Relaxed crystal structures

MnIr2 (Cmcm), relaxed in r2SCAN:
{"group": "Cmcm", "cell": {"a": 8.157, "b": 4.685, "c": 4.343}, "sites": [["Mn", "4c", 0, 0.3264, 0.25], ["Ir", "8g", 0.3352, 0.3341, 0.25]]}

Ta2Mn3Ir (R-3m), relaxed in r2SCAN:
{"group": "R-3m", "cell": {"a": 4.953, "c": 12.506}, "sites": [["Ta", "6c", 0, 0, 0.3764], ["Mn", "9d", 0.5, 0, 0.5], ["Ir", "3a", 0, 0, 0]]}

Ta2Mn3Ir (P63/mmc), relaxed in r2SCAN:
{"group": "P6_3/mmc", "cell": {"a": 4.939, "c": 8.196}, "sites": [["Ta", "4f", "1/3", "2/3", 0.068], ["Mn", "6h", 0.8272, 0.6544, 0.25], ["Ir", "2a", 0, 0, 0]]}
